Relaxed structures: bilayer Sb2SeS2

The layers stand free in vacuum.

One layer alone (2 S, 2 Sb and 1 Se atoms), relaxed in r2SCAN+rVV10:
5
Lattice="3.932 0 0 -1.966 3.4052 0 0 0 30.24" pbc="T T F"
S 0 2.27 16.516
Sb 1.966 1.135 17.919
Se 0 0 19.848
Sb 0 2.27 21.777
S 1.966 1.135 23.18
